Relaxed surfaces of Zr4MgN6 (C2/m)

Miller indices refer to the conventional cell with roughly a = 5.5 Å, b = 9.6 Å, c = 5.5 Å, beta = 109.5°. A slab's termination, or an adsorbate's site, needn't be the most stable one. Unless it was free, the lattice is the bulk crystal's, which may come from another functional.

A (10-1) slab (5 Mg, 30 N and 20 Zr atoms), relaxed in PBEsol:
55
Lattice="6.4468 0 0 0 9.8369 0 0 0 24.0481" pbc="T T F"
N 4.872 0 7.434
Mg 3.223 4.918 7.595
N 1.601 0 7.711
Zr 6.42 1.644 7.732
N 1.682 2.997 7.688
N 4.781 3.008 7.733
N 1.682 6.839 7.688
N 4.781 6.829 7.733
Zr 6.42 8.193 7.732
Zr 3.248 1.587 7.764
Zr 3.248 8.25 7.764
N 3.226 4.918 9.703
Mg 1.578 0 9.812
N 0.034 1.834 9.788
N 3.175 1.833 9.839
Zr 4.827 3.336 9.827
Zr 1.61 3.36 9.789
Zr 1.61 6.477 9.789
Zr 4.827 6.501 9.827
N 0.034 8.003 9.788
N 3.175 8.004 9.839
N 6.429 4.918 9.978
N 1.603 0 11.871
Zr 3.21 1.605 12.024
Zr 6.433 1.571 12.024
N 1.552 3.02 12.036
N 4.868 3.02 12.012
Mg 6.433 4.918 12.024
N 1.552 6.816 12.036
N 4.868 6.816 12.012
Zr 3.21 8.231 12.024
Zr 6.433 8.266 12.024
N 4.816 0 12.177
N 6.437 4.918 14.07
Mg 4.842 0 14.236
N 3.245 1.833 14.209
Zr 1.593 3.336 14.221
Zr 1.593 6.501 14.221
N 3.245 8.004 14.209
N 6.385 1.834 14.26
Zr 4.809 3.36 14.259
N 3.194 4.918 14.345
Zr 4.809 6.477 14.259
N 6.385 8.003 14.26
N 4.818 0 16.337
Zr -0.001 1.644 16.317
Zr 3.172 1.587 16.284
N 1.639 3.008 16.315
N 1.639 6.829 16.315
Zr -0.001 8.193 16.317
Zr 3.172 8.25 16.284
N 4.737 2.997 16.36
N 4.737 6.839 16.36
Mg 3.197 4.918 16.453
N 1.548 0 16.614

A (11-1) slab (6 Mg, 36 N and 24 Zr atoms), relaxed in PBEsol:
66
Lattice="5.6231 0 0 1.9119 12.348 0 0 0 27.0169" pbc="T T F"
Mg 2.111 10.75 7.663
N 0.938 0.181 8.324
N 3.651 9.602 8.344
N 5.567 3.335 8.426
N 4.657 6.46 8.363
Zr 6.2 5.201 8.939
Zr 5.227 8.311 8.944
Zr 1.504 2.161 8.957
Zr 4.435 11.413 9.119
N 6.431 10.35 9.184
N 2.575 4.116 9.398
N 1.554 7.225 9.608
N 3.452 1.025 9.659
Zr 3.394 6.035 9.995
Zr 4.326 3.033 10.069
Zr 2.46 9.134 10.146
Zr 7.206 12.292 10.178
N 5.186 4.985 10.747
N 4.275 8.012 10.714
N 0.582 1.787 10.757
N 3.345 11.143 10.818
Mg 6.409 6.875 11.506
Mg 2.628 0.918 11.565
N 1.917 8.965 12.236
N 3.781 2.78 12.268
N 2.802 5.947 12.275
N 6.603 12.142 12.274
Zr 4.532 4.747 12.83
Zr 3.659 7.821 12.831
Zr 5.52 1.699 12.891
Zr 2.713 10.923 12.872
N 1.793 0.55 13.406
N 5.549 6.726 13.369
N 0.752 3.619 13.648
N 4.508 9.794 13.611
Zr 6.404 8.645 14.126
Zr 5.5 11.769 14.145
Zr 2.643 2.523 14.185
Zr 1.769 5.597 14.186
N 3.499 4.397 14.742
N 2.52 7.564 14.749
N 7.233 10.55 14.743
N 4.384 1.379 14.781
Mg 5.515 3.469 15.511
Mg 3.673 9.426 15.452
N 4.868 11.549 16.199
N 2.026 2.332 16.303
N 1.115 5.359 16.27
N 5.719 8.557 16.26
Zr 6.63 10.4 16.839
Zr 3.841 1.21 16.871
Zr 1.976 7.311 16.948
Zr 2.907 4.309 17.021
N 4.747 3.119 17.409
N 2.85 9.319 17.358
N 3.726 6.229 17.619
N 7.405 12.342 17.833
Zr 3.778 11.279 17.898
Zr 1.074 2.033 18.073
Zr 5.724 5.143 18.078
Zr 4.798 8.183 18.06
N 6.357 7.009 18.591
N 2.65 0.742 18.673
N 1.644 3.885 18.654
N 5.363 10.163 18.693
Mg 6.102 11.942 19.354
